Relaxed surfaces of Mo2CuP (C2/m)

Miller indices refer to the conventional cell with roughly a = 11.3 Å, b = 8.7 Å, c = 4.8 Å, beta = 113.8°. A slab's termination, or an adsorbate's site, needn't be the most stable one. Unless it was free, the lattice is the bulk crystal's, which may come from another functional.

A (110) slab (8 Cu, 16 Mo and 8 P atoms), relaxed in r2SCAN with the first 11 atoms held:
32
Lattice="4.77 0 0 2.197 6.7931 0 0 0 26.6597" pbc="T T F"
Mo 5.89 3.555 11.764
Cu 3.417 2.061 12.158
Mo 1.099 0.792 12.264
Cu 5.747 6.315 12.37
Mo 3.274 4.822 12.764
P 4.582 2.901 13.896
Cu 5.747 4.787 14.308
P 4.434 6.715 14.257
Mo 2.197 2.435 14.488
Mo 4.6 0.48 14.697
Mo 3.296 4.98 15.567
P 2.346 1.38 7.43
P 2.275 5.18 7.639
Cu 3.56 3.259 7.679
Mo 4.778 0.822 7.989
Mo 4.625 5.698 8.225
Mo 1.136 3.353 8.862
Mo 2.402 1.077 9.918
Mo 2.191 5.927 10.068
Cu 3.421 3.583 10.214
P 4.743 1.67 10.271
P 4.594 5.449 10.63
Mo 4.55 2.694 16.527
Mo 2.125 0.706 16.681
Cu 5.662 5.196 16.761
P 2.127 3.257 16.908
P 4.558 0.356 17.306
Mo 3.421 5.221 18.223
Mo 3.297 2.367 18.78
Cu 5.662 3.741 18.912
Mo 5.354 6.483 19.113
Cu 0.939 1.175 19.161

A (110) slab (8 Cu, 16 Mo and 8 P atoms), relaxed in r2SCAN with the first 16 atoms held:
32
Lattice="4.77 0 0 2.197 6.7931 0 0 0 26.6597" pbc="T T F"
P 2.346 1.38 6.18
Cu 3.56 3.259 6.429
P 2.275 5.18 6.389
Mo 4.778 0.822 6.739
Mo 4.625 5.698 6.975
Mo 1.136 3.353 7.612
Mo 2.402 1.077 8.668
Mo 2.191 5.927 8.818
P 4.743 1.67 9.021
Cu 3.421 3.583 8.964
P 4.594 5.449 9.38
Mo 5.89 3.555 10.514
Cu 3.417 2.061 10.908
Mo 1.099 0.792 11.014
Cu 5.747 6.315 11.12
Mo 3.274 4.822 11.514
P 4.602 2.847 12.664
Cu 5.777 4.759 13.017
P 4.424 6.693 13.012
Mo 2.21 2.399 13.263
Mo 4.593 0.442 13.52
Mo 3.339 4.887 14.292
Mo 4.575 2.649 15.308
Mo 2.147 0.647 15.456
Cu 5.706 5.15 15.487
P 2.149 3.203 15.677
P 4.58 0.305 16.084
Mo 3.456 5.167 16.967
Mo 3.331 2.315 17.545
Cu 5.697 3.698 17.672
Cu 0.974 1.125 17.931
Mo 5.382 6.414 17.874

A (110) slab (8 Cu, 16 Mo and 8 P atoms), relaxed in r2SCAN with the first 16 atoms held:
32
Lattice="4.77 0 0 2.197 6.7931 0 0 0 26.6597" pbc="T T F"
Cu 0.939 1.175 6.249
Mo 5.354 6.483 6.297
Cu 5.662 3.741 6.498
Mo 3.297 2.367 6.629
Mo 3.421 5.221 7.186
P 4.558 0.356 8.104
P 2.127 3.257 8.501
Cu 5.662 5.196 8.649
Mo 2.125 0.706 8.729
Mo 4.55 2.694 8.883
Mo 3.296 4.98 9.843
Mo 4.6 0.48 10.713
Mo 2.197 2.435 10.922
Cu 5.747 4.787 11.102
P 4.434 6.715 11.153
P 4.582 2.901 11.514
Mo 3.265 4.843 12.695
Cu 5.71 6.338 13.045
Mo 1.068 0.822 13.1
Cu 3.395 2.102 13.242
Mo 5.871 3.558 13.728
P 4.589 5.456 14.812
P 4.729 1.665 15.136
Cu 3.411 3.585 15.224
Mo 2.189 5.94 15.333
Mo 2.395 1.083 15.482
Mo 1.124 3.372 16.567
Mo 4.625 5.727 17.209
Mo 4.774 0.869 17.418
Cu 3.55 3.299 17.756
P 2.269 5.216 17.775
P 2.346 1.411 17.972

A (110) slab with N added as an adsorbate (16 Cu, 32 Mo, 1 N and 16 P atoms), relaxed in r2SCAN with the first 32 atoms held:
65
Lattice="-2.573 6.7931 0 -9.54 0 0 0 0 26.6597" pbc="T T F"
P -7.194 1.38 6.18
P -2.424 1.38 6.18
Cu -10.75 3.259 6.429
Cu -5.98 3.259 6.429
P -7.265 5.18 6.389
P -2.495 5.18 6.389
Mo -9.532 0.822 6.739
Mo -4.762 0.822 6.739
Mo -9.685 5.698 6.975
Mo -4.915 5.698 6.975
Mo -8.404 3.353 7.612
Mo -3.634 3.353 7.612
Mo -7.138 1.077 8.668
Mo -2.368 1.077 8.668
Mo -7.349 5.927 8.818
Mo -2.579 5.927 8.818
P -9.567 1.67 9.021
P -4.797 1.67 9.021
Cu -10.889 3.583 8.964
Cu -6.119 3.583 8.964
P -9.716 5.449 9.38
P -4.946 5.449 9.38
Mo -8.42 3.555 10.514
Mo -3.65 3.555 10.514
Cu -6.123 2.061 10.908
Cu -1.353 2.061 10.908
Mo -8.441 0.792 11.014
Mo -3.671 0.792 11.014
Cu -8.563 6.315 11.12
Cu -3.793 6.315 11.12
Mo -11.036 4.822 11.514
Mo -6.266 4.822 11.514
P -9.711 2.85 12.661
P -4.944 2.86 12.655
Cu -8.542 4.76 13.024
Cu -3.764 4.764 13.026
P -9.88 6.697 13.029
P -5.101 6.7 13.01
Mo -7.335 2.411 13.25
Mo -2.562 2.402 13.268
Mo -9.702 0.446 13.532
Mo -4.931 0.435 13.485
Mo -10.975 4.89 14.303
Mo -6.211 4.914 14.293
Mo -4.968 2.656 15.225
Mo -9.72 2.664 15.301
Mo -2.65 0.647 15.445
Mo -7.369 0.672 15.436
Cu -8.613 5.157 15.49
Cu -3.846 5.17 15.484
P -7.373 3.206 15.711
P -2.635 3.193 15.671
P -4.981 0.35 16.126
P -0.154 0.349 16.122
Mo -10.952 5.122 16.953
Mo -6.145 5.164 16.995
Mo -1.425 2.267 17.538
Mo -6.228 2.328 17.647
Cu -3.876 3.672 17.633
Cu -8.667 3.691 17.682
Cu -3.772 1.115 17.947
Mo -8.899 6.338 17.947
Mo -4.118 6.401 17.862
Cu -8.612 1.066 18.144
N -6.828 1.046 18.957

A (110) slab with N added as an adsorbate (16 Cu, 32 Mo, 1 N and 16 P atoms), relaxed in r2SCAN with the first 32 atoms held:
65
Lattice="-2.573 6.7931 0 -9.54 0 0 0 0 26.6597" pbc="T T F"
P -7.194 1.38 6.18
P -2.424 1.38 6.18
Cu -10.75 3.259 6.429
Cu -5.98 3.259 6.429
P -7.265 5.18 6.389
P -2.495 5.18 6.389
Mo -9.532 0.822 6.739
Mo -4.762 0.822 6.739
Mo -9.685 5.698 6.975
Mo -4.915 5.698 6.975
Mo -8.404 3.353 7.612
Mo -3.634 3.353 7.612
Mo -7.138 1.077 8.668
Mo -2.368 1.077 8.668
Mo -7.349 5.927 8.818
Mo -2.579 5.927 8.818
P -9.567 1.67 9.021
P -4.797 1.67 9.021
Cu -10.889 3.583 8.964
Cu -6.119 3.583 8.964
P -9.716 5.449 9.38
P -4.946 5.449 9.38
Mo -8.42 3.555 10.514
Mo -3.65 3.555 10.514
Cu -6.123 2.061 10.908
Cu -1.353 2.061 10.908
Mo -8.441 0.792 11.014
Mo -3.671 0.792 11.014
Cu -8.563 6.315 11.12
Cu -3.793 6.315 11.12
Mo -11.036 4.822 11.514
Mo -6.266 4.822 11.514
P -9.734 2.848 12.689
P -4.972 2.878 12.697
Cu -8.531 4.749 12.981
Cu -3.751 4.77 13
P -9.911 6.676 13.033
P -5.123 6.696 13.009
Mo -7.367 2.361 13.25
Mo -2.589 2.397 13.266
Mo -4.978 0.438 13.491
Mo -0.207 0.439 13.57
Mo -6.196 4.874 14.241
Mo -10.969 4.842 14.277
Mo -5.018 2.625 15.301
Mo -2.717 0.657 15.428
Mo -9.733 2.63 15.354
Cu -8.601 5.12 15.42
Mo -7.398 0.614 15.489
Cu -3.844 5.18 15.463
P -7.393 3.176 15.614
P -2.675 3.207 15.654
P -5.044 0.325 16.11
P -0.209 0.287 16.124
Mo -10.822 5.133 16.947
Mo -6.123 5.214 16.955
Mo -1.6 2.133 17.505
Cu -3.892 3.707 17.62
Mo -6.507 2.71 17.725
Cu -4.016 1.203 17.92
Mo -8.707 6.006 17.928
Mo -4.16 6.412 17.908
Cu -8.463 0.923 17.983
Cu -9.076 3.39 18.03
N -7.447 4.418 18.339

A (110) slab with O added as an adsorbate (16 Cu, 32 Mo, 1 O and 16 P atoms), relaxed in r2SCAN with the first 32 atoms held:
65
Lattice="-2.573 6.7931 0 -9.54 0 0 0 0 26.6597" pbc="T T F"
P -7.194 1.38 6.18
P -2.424 1.38 6.18
Cu -10.75 3.259 6.429
Cu -5.98 3.259 6.429
P -7.265 5.18 6.389
P -2.495 5.18 6.389
Mo -9.532 0.822 6.739
Mo -4.762 0.822 6.739
Mo -9.685 5.698 6.975
Mo -4.915 5.698 6.975
Mo -8.404 3.353 7.612
Mo -3.634 3.353 7.612
Mo -7.138 1.077 8.668
Mo -2.368 1.077 8.668
Mo -7.349 5.927 8.818
Mo -2.579 5.927 8.818
P -9.567 1.67 9.021
P -4.797 1.67 9.021
Cu -10.889 3.583 8.964
Cu -6.119 3.583 8.964
P -9.716 5.449 9.38
P -4.946 5.449 9.38
Mo -8.42 3.555 10.514
Mo -3.65 3.555 10.514
Cu -6.123 2.061 10.908
Cu -1.353 2.061 10.908
Mo -8.441 0.792 11.014
Mo -3.671 0.792 11.014
Cu -8.563 6.315 11.12
Cu -3.793 6.315 11.12
Mo -11.036 4.822 11.514
Mo -6.266 4.822 11.514
P -9.707 2.834 12.658
P -4.943 2.855 12.671
Cu -8.543 4.76 13.01
Cu -3.768 4.755 13.017
P -9.886 6.699 13.031
P -5.115 6.683 13.01
Mo -7.331 2.409 13.268
Mo -2.558 2.397 13.261
Mo -0.167 0.412 13.533
Mo -4.946 0.454 13.493
Mo -10.984 4.878 14.294
Mo -6.211 4.89 14.286
Mo -9.736 2.643 15.278
Mo -4.987 2.62 15.325
Mo -2.629 0.658 15.43
Mo -7.387 0.627 15.481
Cu -8.625 5.102 15.464
Cu -3.851 5.163 15.484
P -7.389 3.172 15.698
P -2.635 3.199 15.675
P -4.952 0.248 16.034
P -0.17 0.334 16.129
Mo -10.909 5.139 16.951
Mo -6.175 5.107 16.983
Mo -1.436 2.24 17.545
Mo -6.252 2.376 17.647
Cu -3.869 3.69 17.641
Cu -8.686 3.734 17.678
Cu -3.81 1.138 17.852
Mo -8.893 6.398 17.881
Mo -4.162 6.428 17.86
Cu -8.628 1.124 18.13
O -6.812 1.051 19.056

A (110) slab with O added as an adsorbate (16 Cu, 32 Mo, 1 O and 16 P atoms), relaxed in r2SCAN with the first 32 atoms held:
65
Lattice="-2.573 6.7931 0 -9.54 0 0 0 0 26.6597" pbc="T T F"
P -7.194 1.38 6.18
P -2.424 1.38 6.18
Cu -10.75 3.259 6.429
Cu -5.98 3.259 6.429
P -7.265 5.18 6.389
P -2.495 5.18 6.389
Mo -9.532 0.822 6.739
Mo -4.762 0.822 6.739
Mo -9.685 5.698 6.975
Mo -4.915 5.698 6.975
Mo -8.404 3.353 7.612
Mo -3.634 3.353 7.612
Mo -7.138 1.077 8.668
Mo -2.368 1.077 8.668
Mo -7.349 5.927 8.818
Mo -2.579 5.927 8.818
P -9.567 1.67 9.021
P -4.797 1.67 9.021
Cu -10.889 3.583 8.964
Cu -6.119 3.583 8.964
P -9.716 5.449 9.38
P -4.946 5.449 9.38
Mo -8.42 3.555 10.514
Mo -3.65 3.555 10.514
Cu -6.123 2.061 10.908
Cu -1.353 2.061 10.908
Mo -8.441 0.792 11.014
Mo -3.671 0.792 11.014
Cu -8.563 6.315 11.12
Cu -3.793 6.315 11.12
Mo -11.036 4.822 11.514
Mo -6.266 4.822 11.514
P -9.706 2.855 12.642
P -4.932 2.861 12.659
Cu -8.535 4.769 13.026
Cu -3.773 4.768 13.047
P -9.886 6.7 13.02
P -5.12 6.679 13.011
Mo -7.319 2.412 13.256
Mo -2.562 2.415 13.262
Mo -9.706 0.454 13.503
Mo -4.946 0.476 13.484
Mo -10.989 4.883 14.302
Mo -6.201 4.879 14.331
Mo -9.741 2.666 15.259
Mo -4.969 2.651 15.319
Mo -2.6 0.675 15.379
Mo -7.381 0.652 15.463
Cu -8.633 5.122 15.478
Cu -3.861 5.178 15.565
P -7.407 3.181 15.671
P -2.623 3.213 15.711
P -4.919 0.241 16.015
P -0.212 0.341 16.107
Mo -6.168 5.047 16.982
Mo -10.879 5.227 16.965
Mo -1.387 2.214 17.501
Mo -6.221 2.318 17.552
Cu -8.649 3.665 17.683
Cu -3.834 3.685 17.658
Cu -3.793 1.102 17.819
Mo -8.889 6.377 17.842
Cu -8.538 1.077 17.976
Mo -4.094 6.373 18.198
O -4.191 6.32 19.884
